Relaxed structures: P-4m2 CdZnTe2(112) [zincblende (110)] on P-3m1 CaO2H2(0001)

2 cells of CdZnTe2(112) on 10 of CaO2H2(0001), with [1-10] along [1-100]; the film is strained by −0.1% and −1.2% in the plane and +0.8% along its normal. The learned potential PET-MAD placed the film on the substrate, for up to three pairs of terminations. DFT then relaxed up to 6 Å on each side of the interface, with the rest of the substrate held and the rest of the film rigid, and the same atoms of each slab alone.

The interface (40 Ca, 20 Cd, 80 H, 80 O, 40 Te and 20 Zn atoms), relaxed in r2SCAN+rVV10:
280
Lattice="0 6.1879 0 -17.8631 0 0 0 0 56" pbc="T T F"
H -16.069 1.021 7.231
H -12.496 1.021 7.231
H -8.923 1.021 7.231
H -5.351 1.021 7.231
H -1.778 1.021 7.231
H -17.855 4.114 7.231
H -14.282 4.114 7.231
H -10.71 4.114 7.231
H -7.137 4.114 7.231
H -3.564 4.114 7.231
O -16.073 1.023 8.188
O -12.5 1.023 8.188
O -8.928 1.023 8.188
O -5.355 1.023 8.188
O -1.782 1.023 8.188
O -17.859 4.117 8.188
O -14.287 4.117 8.188
O -10.714 4.117 8.188
O -7.141 4.117 8.188
O -3.569 4.117 8.188
Ca -16.072 3.085 9.321
Ca -12.499 3.085 9.321
Ca -8.926 3.085 9.321
Ca -5.354 3.085 9.321
Ca -1.781 3.085 9.321
Ca -17.858 6.179 9.321
Ca -14.285 6.179 9.321
Ca -10.713 6.179 9.321
Ca -7.14 6.179 9.321
Ca -3.568 6.179 9.321
O -17.858 2.055 10.472
O -14.285 2.055 10.472
O -10.712 2.055 10.472
O -7.14 2.055 10.472
O -3.567 2.055 10.472
O -16.071 5.149 10.472
O -12.499 5.149 10.472
O -8.926 5.149 10.472
O -5.354 5.149 10.472
O -1.781 5.149 10.472
H -14.29 2.052 11.433
H -10.718 2.052 11.433
H -7.145 2.052 11.433
H -3.573 2.052 11.433
H 0 2.052 11.433
H -16.077 5.146 11.433
H -12.504 5.146 11.433
H -8.932 5.146 11.433
H -5.359 5.146 11.433
H -1.786 5.146 11.433
H -16.079 1.031 12.013
H -12.506 1.031 12.013
H -8.934 1.031 12.013
H -5.361 1.031 12.013
H -1.788 1.031 12.013
H -14.293 4.125 12.013
H -10.72 4.125 12.013
H -7.147 4.125 12.013
H -3.575 4.125 12.013
H -0.002 4.125 12.013
O -16.077 1.031 12.975
O -12.504 1.031 12.975
O -8.932 1.031 12.975
O -5.359 1.031 12.975
O -1.786 1.031 12.975
O -14.29 4.125 12.975
O -10.718 4.125 12.975
O -7.145 4.125 12.975
O -3.573 4.125 12.975
O 0 4.125 12.975
Ca -14.29 0 14.124
Ca -10.718 0 14.124
Ca -7.145 0 14.124
Ca -3.573 0 14.124
Ca 0 0 14.124
Ca -16.077 3.094 14.124
Ca -12.504 3.094 14.124
Ca -8.932 3.094 14.124
Ca -5.359 3.094 14.124
Ca -1.786 3.094 14.124
O -14.29 2.063 15.273
O -10.718 2.063 15.273
O -7.145 2.063 15.273
O -3.573 2.063 15.273
O 0 2.063 15.273
O -16.077 5.157 15.273
O -12.504 5.157 15.273
O -8.932 5.157 15.273
O -5.359 5.157 15.273
O -1.786 5.157 15.273
H -14.29 2.063 16.24
H -10.718 2.063 16.24
H -7.145 2.063 16.24
H -3.573 2.063 16.24
H 0 2.063 16.24
H -16.077 5.157 16.24
H -12.504 5.157 16.24
H -8.932 5.157 16.24
H -5.359 5.157 16.24
H -1.786 5.157 16.24
H -16.077 1.031 16.737
H -12.504 1.031 16.737
H -8.932 1.031 16.737
H -5.359 1.031 16.737
H -1.786 1.031 16.737
H -14.29 4.125 16.737
H -10.718 4.125 16.737
H -7.145 4.125 16.737
H -3.573 4.125 16.737
H 0 4.125 16.737
O -16.077 1.031 17.704
O -12.504 1.031 17.704
O -8.932 1.031 17.704
O -5.359 1.031 17.704
O -1.786 1.031 17.704
O -14.29 4.125 17.704
O -10.718 4.125 17.704
O -7.145 4.125 17.704
O -3.573 4.125 17.704
O 0 4.125 17.704
Ca -14.29 0 18.853
Ca -10.718 0 18.853
Ca -7.145 0 18.853
Ca -3.573 0 18.853
Ca 0 0 18.853
Ca -16.077 3.094 18.853
Ca -12.504 3.094 18.853
Ca -8.932 3.094 18.853
Ca -5.359 3.094 18.853
Ca -1.786 3.094 18.853
O -14.29 2.063 20.002
O -10.718 2.063 20.002
O -7.145 2.063 20.002
O -3.573 2.063 20.002
O 0 2.063 20.002
O -16.077 5.157 20.002
O -12.504 5.157 20.002
O -8.932 5.157 20.002
O -5.359 5.157 20.002
O -1.786 5.157 20.002
H -7.132 2.041 20.965
H -14.291 2.06 20.965
H -10.736 2.072 20.965
H -3.562 2.073 20.965
H -0.01 2.077 20.965
H -12.507 5.148 20.965
H -5.379 5.137 20.965
H -1.782 5.147 20.965
H -16.068 5.173 20.965
H -8.93 5.172 20.965
H -12.498 1.021 21.541
H -8.972 1.038 21.521
H -5.325 0.994 21.498
H -1.777 1.015 21.542
H -14.307 4.126 21.547
H -10.71 4.148 21.541
H -7.181 4.094 21.498
H -3.565 4.147 21.517
H -16.104 1.066 21.555
H -17.847 4.154 21.559
O -12.499 1.038 22.504
O -8.948 1.022 22.484
O -5.355 1.012 22.46
O -1.787 1.032 22.505
O -16.089 1.055 22.518
O -14.298 4.136 22.511
O -10.72 4.135 22.505
O -7.155 4.112 22.461
O -3.569 4.128 22.48
O -0.004 4.142 22.522
Ca -14.29 0.019 23.645
Ca -12.506 3.102 23.649
Ca -8.934 3.083 23.633
Ca -5.363 3.079 23.597
Ca -1.794 3.097 23.645
Ca -7.147 6.176 23.589
Ca -3.582 6.184 23.636
Ca -10.717 0.002 23.665
Ca -0.011 0.017 23.674
Ca -16.081 3.111 23.68
O -7.14 2.034 24.716
O -3.594 2.057 24.741
O -14.284 2.073 24.792
O -10.71 2.065 24.773
O -0.018 2.078 24.802
O -5.371 5.138 24.754
O -16.075 5.196 24.779
O -12.514 5.169 24.788
O -8.922 5.151 24.778
O -1.796 5.16 24.804
H -7.112 2.028 25.675
H -10.771 2.092 25.73
H -3.592 2.079 25.7
H -12.477 5.148 25.747
H -8.749 5.124 25.721
H -5.444 5.083 25.709
H -1.957 5.109 25.748
H -16.062 5.255 25.736
H -14.28 2.086 25.752
H -0.008 2.106 25.762
Te -16.112 3.54 27.931
Te -7.185 3.665 27.927
Te -11.9 3.353 28.095
Te -2.964 3.403 28.102
Cd -0.615 4.739 28.671
Cd -9.607 4.755 28.692
Zn -13.984 4.716 28.794
Zn -5.029 4.781 28.815
Cd -16.263 2.144 30.349
Cd -7.339 2.189 30.301
Te -13.94 0.541 30.418
Te -5.01 0.595 30.436
Zn -11.79 2.113 30.407
Zn -2.841 2.137 30.399
Te -9.639 0.574 30.588
Te -0.715 0.554 30.577
Te -11.728 3.637 32.601
Te -2.799 3.643 32.604
Zn -9.574 5.189 32.734
Cd -5.144 5.184 32.746
Zn -0.649 5.189 32.734
Te -16.387 3.605 32.778
Te -7.453 3.604 32.77
Cd -14.07 5.174 32.754
Te -9.526 0.554 34.868
Te -0.595 0.554 34.868
Zn -16.314 2.104 34.965
Cd -11.854 2.118 34.961
Zn -7.383 2.104 34.965
Cd -2.922 2.118 34.961
Te -14.174 0.55 35.061
Te -5.243 0.55 35.061
Te -16.265 3.648 37.12
Te -7.334 3.648 37.12
Zn -14.122 5.198 37.218
Cd -9.662 5.212 37.213
Zn -5.191 5.198 37.218
Cd -0.73 5.212 37.213
Te -11.982 3.644 37.313
Te -3.05 3.644 37.313
Te -14.073 0.554 39.373
Te -5.142 0.554 39.373
Cd -16.401 2.118 39.466
Zn -11.93 2.104 39.471
Cd -7.469 2.118 39.466
Zn -2.998 2.104 39.471
Te -9.79 0.55 39.566
Te -0.858 0.55 39.566
Te -11.881 3.648 41.626
Te -2.949 3.648 41.626
Cd -14.208 5.212 41.719
Zn -9.737 5.198 41.723
Cd -5.277 5.212 41.719
Zn -0.806 5.198 41.723
Te -16.529 3.644 41.819
Te -7.597 3.644 41.819
Te -9.688 0.554 43.879
Te -0.757 0.554 43.879
Zn -16.477 2.104 43.976
Cd -12.016 2.118 43.972
Zn -7.545 2.104 43.976
Cd -3.085 2.118 43.972
Te -14.336 0.549 44.092
Te -5.405 0.549 44.092
Te -16.444 3.695 46.088
Te -7.512 3.695 46.088
Te -12.14 3.677 46.287
Te -3.208 3.677 46.287
Zn -14.292 5.227 46.292
Zn -5.361 5.227 46.292
Cd -9.828 5.295 46.325
Cd -0.896 5.295 46.325
Cd -16.521 1.652 47.939
Zn -12.113 1.659 47.903
Cd -7.59 1.652 47.939
Zn -3.181 1.659 47.903
Te -14.198 0.301 48.595
Te -5.267 0.301 48.595
Te -9.965 0.508 48.76
Te -1.034 0.508 48.76

The strained slab of P-4m2 CdZnTe2(112) [zincblende (110)] alone (20 Cd, 40 Te and 20 Zn atoms), relaxed in r2SCAN+rVV10:
80
Lattice="0 6.1879 0 -17.8631 0 0 0 0 34.56" pbc="T T F"
Te -16.11 3.591 6.858
Te -7.179 3.592 6.859
Te -11.885 3.367 7.046
Te -2.954 3.368 7.046
Zn -13.97 4.732 7.741
Cd -9.559 4.715 7.697
Zn -5.039 4.732 7.742
Cd -0.628 4.714 7.698
Zn -11.787 2.107 9.346
Zn -2.856 2.108 9.346
Cd -16.255 2.153 9.264
Cd -7.324 2.153 9.265
Te -13.941 0.554 9.37
Te -5.009 0.555 9.37
Te -9.641 0.57 9.55
Te -0.709 0.572 9.55
Te -11.74 3.639 11.539
Te -2.809 3.639 11.539
Te -16.395 3.607 11.715
Te -7.461 3.606 11.715
Cd -14.078 5.178 11.699
Zn -9.587 5.185 11.689
Cd -5.147 5.178 11.7
Zn -0.656 5.186 11.689
Te -9.552 0.56 13.809
Te -0.62 0.56 13.809
Zn -16.34 2.11 13.906
Cd -11.879 2.124 13.902
Zn -7.409 2.11 13.906
Cd -2.948 2.124 13.902
Te -14.2 0.556 14.002
Te -5.268 0.556 14.002
Te -16.291 3.654 16.062
Te -7.36 3.654 16.062
Zn -14.148 5.204 16.159
Cd -9.687 5.218 16.155
Zn -5.216 5.204 16.159
Cd -0.756 5.218 16.155
Te -12.008 3.65 16.255
Te -3.076 3.65 16.255
Te -14.099 0.56 18.314
Te -5.167 0.56 18.314
Cd -16.426 2.124 18.407
Zn -11.956 2.11 18.412
Cd -7.495 2.124 18.407
Zn -3.024 2.11 18.412
Te -9.815 0.556 18.507
Te -0.884 0.556 18.507
Te -11.906 3.654 20.567
Te -2.975 3.654 20.567
Cd -14.234 5.218 20.66
Zn -9.763 5.204 20.665
Cd -5.303 5.218 20.66
Zn -0.832 5.204 20.665
Te -16.555 3.65 20.76
Te -7.623 3.65 20.76
Te -9.714 0.56 22.82
Te -0.783 0.56 22.82
Zn -16.502 2.11 22.917
Cd -12.042 2.124 22.913
Zn -7.571 2.11 22.917
Cd -3.11 2.124 22.913
Te -14.362 0.555 23.033
Te -5.43 0.555 23.033
Te -16.469 3.701 25.029
Te -7.538 3.701 25.029
Te -12.166 3.682 25.228
Te -3.234 3.682 25.228
Zn -14.318 5.232 25.233
Zn -5.386 5.232 25.233
Cd -9.854 5.301 25.266
Cd -0.922 5.301 25.266
Zn -12.138 1.665 26.844
Zn -3.207 1.665 26.844
Cd -16.547 1.658 26.88
Cd -7.616 1.658 26.88
Te -14.224 0.307 27.536
Te -5.293 0.307 27.536
Te -9.991 0.514 27.702
Te -1.06 0.514 27.702
